Relaxed structures: P21/m NbSe3(001) on P-6m2 WN(10-10)

3 cells of NbSe3(001) on 13 of WN(10-10), with [100] along [1-21-2]; the film is strained by +2.4% and −1.3% in the plane and +0.4% along its normal. The learned potential PET-MAD placed the film on the substrate, for up to three pairs of terminations. DFT then relaxed up to 6 Å on each side of the interface, with the rest of the substrate held and the rest of the film rigid, and the same atoms of each slab alone.

The interface (65 N, 18 Nb, 54 Se and 65 W atoms), relaxed in r2SCAN+rVV10:
202
Lattice="-8.5346 -5.7755 0 5.6898 -8.6633 0 0 0 40.32" pbc="T T F"
W -2.844 -11.554 6.99
W 0 -11.554 6.99
W -5.689 -8.666 6.99
W -2.844 -8.666 6.99
W 0 -8.666 6.99
W 2.845 -8.666 6.99
W -5.689 -5.778 6.99
W -2.845 -5.778 6.99
W 0 -5.778 6.99
W 2.845 -5.778 6.99
W -2.845 -2.89 6.99
W 0 -2.89 6.99
W 0 -0.003 6.99
N -1.422 -12.997 7.702
N -4.266 -10.109 7.702
N -1.422 -10.109 7.702
N 1.423 -10.109 7.702
N -7.111 -7.221 7.702
N -4.266 -7.221 7.702
N -1.422 -7.221 7.702
N 1.423 -7.222 7.702
N 4.268 -7.222 7.702
N -4.266 -4.334 7.702
N -1.422 -4.334 7.702
N 1.423 -4.334 7.702
N -1.422 -1.446 7.702
W -4.269 -11.553 9.356
W -1.424 -11.553 9.356
W -4.269 -8.665 9.356
W -1.424 -8.665 9.356
W 1.421 -8.665 9.356
W 4.265 -8.665 9.356
W -7.114 -5.777 9.356
W -4.269 -5.777 9.356
W -1.424 -5.777 9.356
W 1.421 -5.777 9.356
W -4.269 -2.889 9.356
W -1.424 -2.889 9.356
W 1.421 -2.889 9.356
N -2.845 -12.993 10.2
N -2.845 -10.106 10.2
N 0 -10.106 10.2
N 2.845 -10.106 10.2
N -5.69 -7.218 10.2
N -2.845 -7.218 10.2
N 0 -7.218 10.2
N 2.845 -7.218 10.2
N -5.69 -4.33 10.2
N -2.845 -4.33 10.2
N 0 -4.33 10.2
N 2.845 -4.33 10.2
N 0 -1.443 10.2
W -2.845 -11.551 11.835
W 0 -11.551 11.835
W -5.69 -8.663 11.835
W -2.845 -8.663 11.835
W 0 -8.663 11.835
W 2.845 -8.663 11.835
W -5.69 -5.776 11.835
W -2.845 -5.776 11.835
W 0 -5.776 11.835
W 2.845 -5.776 11.835
W -2.845 -2.888 11.835
W 0 -2.888 11.835
W 0 0 11.835
N -1.422 -12.995 12.656
N -4.267 -10.107 12.656
N -1.422 -10.107 12.656
N 1.422 -10.107 12.656
N -7.112 -7.219 12.656
N -4.267 -7.219 12.656
N -1.422 -7.219 12.656
N 1.422 -7.219 12.656
N 4.267 -7.219 12.656
N -4.267 -4.332 12.656
N -1.422 -4.332 12.656
N 1.422 -4.332 12.656
N -1.422 -1.444 12.656
W -1.425 -11.55 14.318
W 1.422 -11.55 14.32
W -4.266 -11.549 14.315
W -4.269 -8.663 14.317
W -1.424 -8.665 14.316
W 1.425 -8.662 14.324
W 4.267 -8.663 14.323
W -7.111 -5.775 14.315
W -4.269 -5.776 14.318
W -1.419 -5.773 14.323
W 1.415 -5.774 14.322
W -1.426 -2.886 14.322
W 1.426 -2.886 14.321
N -2.844 -12.991 15.08
N -2.848 -10.107 15.084
N -0.001 -10.111 15.087
N 2.843 -10.102 15.088
N -5.689 -7.217 15.084
N -2.845 -7.22 15.083
N -0.005 -7.229 15.08
N 2.849 -7.214 15.085
N -5.692 -4.329 15.081
N -2.85 -4.334 15.083
N 0.001 -4.308 15.089
N 2.846 -4.332 15.083
N 0.004 -1.452 15.087
W -2.844 -14.436 16.751
W -0.001 -11.551 16.759
W -2.84 -11.548 16.755
W -5.69 -8.662 16.756
W -2.851 -8.663 16.756
W -0.005 -8.667 16.758
W 2.842 -8.661 16.762
W -5.692 -5.775 16.756
W -2.85 -5.777 16.756
W 0 -5.773 16.751
W 2.85 -5.774 16.755
W -2.842 -2.888 16.766
W 0.002 -2.885 16.776
N 1.413 -7.228 17.43
N -1.415 -1.446 17.433
N -1.424 -12.992 17.466
N -4.269 -10.107 17.471
N -1.426 -10.104 17.471
N 1.426 -10.1 17.463
N -7.107 -7.213 17.476
N -4.265 -7.216 17.469
N -1.424 -7.22 17.46
N 4.277 -7.206 17.466
N -4.277 -4.332 17.463
N -1.434 -4.338 17.45
N 1.43 -4.332 17.452
Se 3.374 -8.925 20.173
Se 1.53 -6.05 20.214
Se -0.37 -3.144 20.171
Se 0.482 -10.868 20.325
Se -1.407 -7.962 20.327
Se -3.29 -5.085 20.299
Se -3.574 -11.618 20.384
Se -5.498 -8.743 20.383
Se -7.372 -5.847 20.385
Nb -0.847 -5.537 21.143
Nb -2.762 -2.648 21.127
Nb 1.013 -8.434 21.162
Nb 5.008 -7.856 22.117
Nb 3.129 -4.977 22.129
Nb 1.224 -2.086 22.12
Se -2.805 -11.104 22.525
Se -4.706 -8.21 22.518
Se -6.619 -5.327 22.533
Se -2.77 -4.722 22.729
Se 1.02 -10.505 22.751
Se -0.88 -7.598 22.761
Se 2.604 -7.38 23.042
Se 0.713 -4.489 23.038
Se -1.19 -1.603 23.022
Se -3.367 -13.536 24.849
Se -5.264 -10.648 24.849
Se -7.16 -7.76 24.849
Se 2.142 -9.753 25.269
Se 0.245 -6.865 25.269
Se -1.651 -3.977 25.269
Se -1.211 -9.884 25.409
Se -3.108 -6.997 25.409
Se -5.004 -4.109 25.409
Nb 2.782 -7.244 25.899
Nb 0.885 -4.356 25.899
Nb -1.011 -1.469 25.899
Nb 0.489 -10.845 27.189
Nb -1.407 -7.957 27.189
Nb -3.304 -5.069 27.189
Se -2.112 -10.486 27.618
Se -4.008 -7.598 27.618
Se -5.905 -4.71 27.618
Se 4.446 -8.232 27.674
Se 2.549 -5.345 27.674
Se 0.653 -2.457 27.674
Se 1.079 -8.399 27.966
Se -0.817 -5.511 27.966
Se -2.714 -2.623 27.966
Se 0.437 -10.886 29.907
Se -1.459 -7.999 29.907
Se -3.356 -5.111 29.907
Se -3.011 -11.088 30.101
Se -4.908 -8.2 30.101
Se -6.804 -5.312 30.101
Se 3.612 -8.797 30.353
Se 1.715 -5.91 30.353
Se -0.181 -3.022 30.353
Nb 1.006 -8.443 30.72
Nb -0.891 -5.555 30.72
Nb -2.787 -2.667 30.72
Nb -1.286 -12.019 31.832
Nb -3.183 -9.131 31.832
Nb -5.08 -6.243 31.832
Se 2.683 -9.409 32.503
Se 0.786 -6.521 32.503
Se -1.111 -3.634 32.503
Se -0.664 -9.543 32.614
Se -2.561 -6.655 32.614
Se -4.458 -3.768 32.614
Se -3.262 -11.253 33.265
Se -5.159 -8.365 33.265
Se -7.055 -5.477 33.265

The strained slab of P21/m NbSe3(001) alone (18 Nb and 54 Se atoms), relaxed in r2SCAN+rVV10:
72
Lattice="-8.5346 -5.7755 0 5.6898 -8.6633 0 0 0 26.88" pbc="T T F"
Se 3.398 -8.905 6.9
Se 1.501 -6.018 6.9
Se -0.395 -3.13 6.9
Se -3.6 -11.599 7.141
Se 0.507 -10.811 7.098
Se -5.497 -8.711 7.141
Se -1.389 -7.923 7.098
Se -7.394 -5.824 7.141
Se -3.286 -5.035 7.098
Nb 1.043 -8.389 7.933
Nb -0.854 -5.502 7.933
Nb -2.75 -2.614 7.933
Nb 5.006 -7.843 8.87
Nb 3.109 -4.955 8.87
Nb 1.213 -2.067 8.87
Se -2.813 -11.078 9.262
Se -4.71 -8.191 9.262
Se -6.606 -5.303 9.262
Se 1.068 -10.439 9.581
Se -0.828 -7.551 9.581
Se -2.725 -4.663 9.581
Se 2.613 -7.349 9.801
Se 0.716 -4.462 9.801
Se -1.18 -1.574 9.801
Se -3.381 -13.519 11.598
Se -5.277 -10.632 11.598
Se -7.174 -7.744 11.598
Se 2.128 -9.736 12.019
Se 0.232 -6.848 12.019
Se -1.665 -3.961 12.019
Se -1.225 -9.868 12.158
Se -3.121 -6.98 12.158
Se -5.018 -4.093 12.158
Nb 2.768 -7.228 12.649
Nb 0.872 -4.34 12.649
Nb -1.025 -1.452 12.649
Nb 0.476 -10.828 13.939
Nb -1.421 -7.94 13.939
Nb -3.317 -5.053 13.939
Se -2.125 -10.469 14.368
Se 4.432 -8.216 14.424
Se -4.022 -7.582 14.368
Se 2.536 -5.328 14.424
Se -5.918 -4.694 14.368
Se 0.639 -2.441 14.424
Se 1.066 -8.383 14.716
Se -0.831 -5.495 14.716
Se -2.727 -2.607 14.716
Se 0.423 -10.87 16.657
Se -1.473 -7.982 16.657
Se -3.37 -5.095 16.657
Se -3.025 -11.071 16.851
Se -4.921 -8.184 16.851
Se -6.818 -5.296 16.851
Se 3.598 -8.781 17.103
Se 1.702 -5.893 17.103
Se -0.195 -3.005 17.103
Nb 0.993 -8.427 17.47
Nb -0.904 -5.539 17.47
Nb -2.801 -2.651 17.47
Nb -1.3 -12.002 18.582
Nb -3.196 -9.115 18.582
Nb -5.093 -6.227 18.582
Se 2.669 -9.393 19.253
Se 0.772 -6.505 19.253
Se -1.124 -3.617 19.253
Se -0.678 -9.527 19.364
Se -2.575 -6.639 19.364
Se -4.471 -3.752 19.364
Se -3.276 -11.237 20.015
Se -5.172 -8.349 20.015
Se -7.069 -5.461 20.015

The interface (65 N, 18 Nb, 54 Se and 65 W atoms), relaxed in r2SCAN+rVV10:
202
Lattice="-8.5346 -5.7755 0 5.6898 -8.6633 0 0 0 40.32" pbc="T T F"
W -2.844 -11.554 7.164
W 0 -11.554 7.164
W -5.689 -8.666 7.164
W -2.844 -8.666 7.164
W 0 -8.666 7.164
W 2.845 -8.666 7.164
W -5.689 -5.778 7.164
W -2.845 -5.778 7.164
W 0 -5.778 7.164
W 2.845 -5.778 7.164
W -2.845 -2.89 7.164
W 0 -2.89 7.164
W 0 -0.003 7.164
N -1.422 -12.997 7.875
N -4.266 -10.109 7.875
N -1.422 -10.109 7.875
N 1.423 -10.109 7.875
N -7.111 -7.221 7.875
N -4.266 -7.221 7.875
N -1.422 -7.221 7.875
N 1.423 -7.222 7.875
N 4.268 -7.222 7.875
N -4.266 -4.334 7.875
N -1.422 -4.334 7.875
N 1.423 -4.334 7.875
N -1.422 -1.446 7.875
W -4.269 -11.553 9.53
W -1.424 -11.553 9.53
W -4.269 -8.665 9.53
W -1.424 -8.665 9.53
W 1.421 -8.665 9.53
W 4.265 -8.665 9.53
W -7.114 -5.777 9.53
W -4.269 -5.777 9.53
W -1.424 -5.777 9.53
W 1.421 -5.777 9.53
W -4.269 -2.889 9.53
W -1.424 -2.889 9.53
W 1.421 -2.889 9.53
N -2.845 -12.993 10.374
N -2.845 -10.106 10.374
N 0 -10.106 10.374
N 2.845 -10.106 10.374
N -5.69 -7.218 10.374
N -2.845 -7.218 10.374
N 0 -7.218 10.374
N 2.845 -7.218 10.374
N -5.69 -4.33 10.374
N -2.845 -4.33 10.374
N 0 -4.33 10.374
N 2.845 -4.33 10.374
N 0 -1.443 10.374
W -2.845 -11.551 12.008
W 0 -11.551 12.008
W -5.69 -8.663 12.008
W -2.845 -8.663 12.008
W 0 -8.663 12.008
W 2.845 -8.663 12.008
W -5.69 -5.776 12.008
W -2.845 -5.776 12.008
W 0 -5.776 12.008
W 2.845 -5.776 12.008
W -2.845 -2.888 12.008
W 0 -2.888 12.008
W 0 0 12.008
N -1.422 -12.995 12.83
N -4.267 -10.107 12.83
N -1.422 -10.107 12.83
N 1.422 -10.107 12.83
N -7.112 -7.219 12.83
N -4.267 -7.219 12.83
N -1.422 -7.219 12.83
N 1.422 -7.219 12.83
N 4.267 -7.219 12.83
N -4.267 -4.332 12.83
N -1.422 -4.332 12.83
N 1.422 -4.332 12.83
N -1.422 -1.444 12.83
W -4.193 -11.553 14.517
W -1.495 -11.546 14.519
W -4.311 -8.66 14.486
W -1.379 -8.656 14.498
W 1.39 -8.653 14.495
W 4.266 -8.668 14.454
W -7.09 -5.778 14.479
W -4.291 -5.78 14.484
W -1.389 -5.782 14.48
W 1.394 -5.763 14.479
W -4.197 -2.892 14.519
W -1.496 -2.883 14.514
W 1.459 -2.89 14.486
N -2.851 -13.103 15.243
N -5.696 -7.203 15.249
N 0.004 -10.165 15.268
N -2.841 -9.992 15.262
N 2.836 -10.005 15.255
N -2.844 -7.227 15.274
N 0.011 -7.2 15.256
N 2.847 -7.206 15.256
N -2.838 -4.438 15.252
N 2.851 -4.377 15.252
N -5.688 -4.296 15.269
N -0.009 -4.295 15.257
N -0.006 -1.439 15.254
W -2.84 -11.544 16.897
W -5.694 -8.671 16.912
W 0.009 -8.671 16.905
W 2.843 -8.635 16.934
W -5.7 -5.758 16.918
W -2.831 -5.792 16.947
W 2.849 -5.782 16.927
W 0.009 -5.75 16.923
W -2.852 -2.885 16.905
W -0.01 -2.876 16.926
W -0.009 -0.018 16.932
W 0 -11.555 17.031
W -2.853 -8.641 17.007
N -1.441 -13.035 17.595
N -4.269 -10.103 17.599
N -1.409 -10.111 17.573
N 1.44 -10.077 17.632
N -7.125 -7.209 17.609
N -4.286 -7.234 17.603
N -1.399 -7.178 17.613
N 1.427 -7.205 17.636
N 4.257 -7.209 17.626
N -4.253 -4.346 17.602
N -1.417 -4.329 17.639
N 1.422 -4.318 17.636
N -1.425 -1.433 17.635
Se -2.187 -8.789 20.037
Se -0.112 -11.627 20.105
Se -3.863 -5.856 20.288
Se -2.826 -13.532 20.616
Se -4.775 -10.644 20.646
Se 2.337 -7.917 20.74
Se -6.63 -7.741 20.658
Se 0.43 -5.025 20.739
Se -1.48 -2.145 20.738
Nb -2.289 -11.05 21.391
Nb -6.035 -5.261 21.446
Nb -4.186 -8.154 21.478
Nb 4.035 -8.867 22.525
Nb 2.123 -5.982 22.532
Nb 0.228 -3.083 22.532
Se 1.419 -8.524 22.889
Se -0.49 -5.627 22.883
Se -2.377 -2.74 22.89
Se -0.538 -11.982 23.135
Se -2.425 -9.131 23.14
Se -4.339 -6.226 23.223
Se -3.946 -12.202 23.357
Se -5.852 -9.321 23.378
Se -7.733 -6.42 23.366
Se 3.941 -8.918 25.314
Se 2.044 -6.03 25.314
Se 0.147 -3.143 25.314
Se 0.568 -9.08 25.604
Se -1.329 -6.192 25.604
Se -3.226 -3.304 25.604
Se -1.405 -12.6 25.651
Se -3.301 -9.713 25.651
Se -5.198 -6.825 25.651
Nb -4.004 -12.241 26.084
Nb -5.901 -9.353 26.084
Nb -7.797 -6.465 26.084
Nb 2.237 -10.059 27.376
Nb 0.34 -7.171 27.376
Nb -1.556 -4.283 27.376
Se -2.304 -13.2 27.864
Se -4.2 -10.312 27.864
Se -6.097 -7.424 27.864
Se 2.88 -7.559 28.007
Se 0.984 -4.671 28.007
Se -0.913 -1.784 28.007
Se -0.149 -9.547 28.426
Se -2.045 -6.659 28.426
Se -3.942 -3.771 28.426
Se 2.406 -9.936 30.252
Se 0.509 -7.048 30.252
Se -1.387 -4.161 30.252
Se 3.955 -6.845 30.492
Se 2.058 -3.957 30.492
Se 0.161 -1.069 30.492
Se -0.701 -11.983 30.747
Se -2.598 -9.095 30.747
Se -4.494 -6.207 30.747
Nb 0.004 -9.449 31.158
Nb -1.893 -6.561 31.158
Nb -3.789 -3.674 31.158
Nb 3.953 -8.912 32.127
Nb 2.056 -6.024 32.127
Nb 0.16 -3.136 32.127
Se -4.033 -12.258 32.924
Se 0.082 -11.469 32.881
Se -5.93 -9.37 32.924
Se -1.814 -8.582 32.881
Se -7.827 -6.482 32.924
Se -3.711 -5.694 32.881
Se 1.608 -8.391 33.167
Se -0.289 -5.503 33.167
Se -2.185 -2.615 33.167

The strained slab of P21/m NbSe3(001) alone (18 Nb and 54 Se atoms), relaxed in r2SCAN+rVV10:
72
Lattice="-8.5346 -5.7755 0 5.6898 -8.6633 0 0 0 26.88" pbc="T T F"
Se -0.217 -11.788 6.875
Se -2.114 -8.9 6.875
Se -4.01 -6.012 6.875
Se -2.86 -13.531 7.478
Se -4.756 -10.643 7.478
Se -6.653 -7.755 7.478
Se 2.345 -7.879 7.603
Se 0.449 -4.991 7.603
Se -1.448 -2.104 7.602
Nb -2.249 -11.061 8.253
Nb -4.147 -8.173 8.254
Nb -6.043 -5.285 8.253
Nb 4.02 -8.848 9.383
Nb 2.123 -5.96 9.383
Nb 0.226 -3.071 9.383
Se 1.413 -8.495 9.756
Se -0.483 -5.607 9.756
Se -2.381 -2.72 9.756
Se -0.537 -12.001 10.007
Se -2.434 -9.113 10.007
Se -4.33 -6.225 10.007
Se -3.945 -12.18 10.211
Se -5.842 -9.292 10.211
Se -7.738 -6.404 10.211
Se 3.949 -8.893 12.154
Se 2.052 -6.005 12.154
Se 0.156 -3.117 12.154
Se 0.576 -9.054 12.443
Se -1.321 -6.166 12.443
Se -3.217 -3.279 12.443
Se -1.396 -12.575 12.49
Se -3.293 -9.687 12.49
Se -5.19 -6.799 12.49
Nb -3.996 -12.215 12.924
Nb -5.893 -9.327 12.924
Nb -7.789 -6.44 12.924
Nb 2.245 -10.033 14.216
Nb 0.348 -7.145 14.216
Nb -1.548 -4.258 14.216
Se -2.295 -13.174 14.704
Se -4.192 -10.286 14.704
Se -6.089 -7.399 14.704
Se 2.888 -7.534 14.847
Se 0.992 -4.646 14.847
Se -0.905 -1.758 14.847
Se -0.141 -9.521 15.265
Se -2.037 -6.634 15.265
Se -3.934 -3.746 15.265
Se 2.414 -9.911 17.092
Se 0.517 -7.023 17.092
Se -1.379 -4.135 17.092
Se 3.963 -6.82 17.331
Se 2.066 -3.932 17.331
Se 0.169 -1.044 17.331
Se -0.693 -11.957 17.586
Se -2.59 -9.069 17.586
Se -4.486 -6.182 17.586
Nb 0.012 -9.424 17.997
Nb -1.885 -6.536 17.997
Nb -3.781 -3.648 17.997
Nb 3.961 -8.886 18.966
Nb 2.064 -5.998 18.966
Nb 0.168 -3.111 18.966
Se 0.091 -11.444 19.721
Se -1.806 -8.556 19.721
Se -3.703 -5.668 19.721
Se -4.025 -12.232 19.764
Se -5.922 -9.345 19.764
Se -7.818 -6.457 19.764
Se 1.616 -8.365 20.006
Se -0.281 -5.477 20.006
Se -2.177 -2.59 20.006
